Relaxed structures: Si2CO2

In a sheet of Si2CO2, one Si atom in 8 was replaced by Al or Ga. All runs used one cell of 20 atoms, in which the atoms and the in-plane lattice relaxed.

A sheet of Si2CO2, relaxed in PBEsol (VASP):
20
Lattice="5.878 0 0 0 5.878 0 0 0 16.8464" pbc="T T F"
O 0 0 6.499
O 2.939 0 6.499
O 0 2.939 6.499
O 2.939 2.939 6.499
Si 1.47 0 7.325
Si 4.409 0 7.325
Si 1.47 2.939 7.325
Si 4.409 2.939 7.325
C 1.47 1.47 8.423
C 4.409 1.47 8.423
C 1.47 4.409 8.423
C 4.409 4.409 8.423
Si 0 1.47 9.521
Si 2.939 1.47 9.521
Si 0 4.409 9.521
Si 2.939 4.409 9.521
O 0 0 10.347
O 2.939 0 10.347
O 0 2.939 10.347
O 2.939 2.939 10.347

Al substituting for Si in a sheet of Si2CO2, 1 in 8, relaxed in PBEsol (VASP):
20
Lattice="5.9628 0 0 0 5.7745 0 0 0 16.8464" pbc="T T F"
O 3.084 0 6.37
O 5.86 0 6.37
O 0.007 2.887 6.522
O 2.975 2.887 6.522
Al 1.491 0 7.119
Si 4.472 0 7.215
Si 1.491 2.887 7.344
Si 4.472 2.887 7.302
C 4.472 1.43 8.449
C 4.472 4.344 8.449
C 1.491 1.458 8.489
C 1.491 4.317 8.489
Si 0.002 1.441 9.553
Si 2.98 1.441 9.553
Si 0.002 4.333 9.553
Si 2.98 4.333 9.553
O 2.996 0 10.404
O 5.948 0 10.404
O 3.019 2.887 10.403
O 5.926 2.887 10.403

Ga substituting for Si in a sheet of Si2CO2, 1 in 8, spin-polarized, relaxed in PBEsol (VASP):
20
Lattice="5.979 0 0 0 5.7924 0 0 0 16.8464" pbc="T T F"
O 3.124 0 6.316
O 5.845 0 6.316
O 0.007 2.896 6.533
O 2.983 2.896 6.533
Ga 1.495 0 7.172
Si 4.484 0 7.208
Si 1.495 2.896 7.331
Si 4.484 2.896 7.309
C 4.484 1.432 8.443
C 4.484 4.36 8.443
C 1.495 1.49 8.511
C 1.495 4.302 8.511
Si 3.001 1.448 9.557
Si 5.968 1.448 9.557
Si 3.001 4.344 9.557
Si 5.968 4.344 9.557
O 3.005 0 10.398
O 5.964 0 10.398
O 3.036 2.896 10.407
O 5.932 2.896 10.407
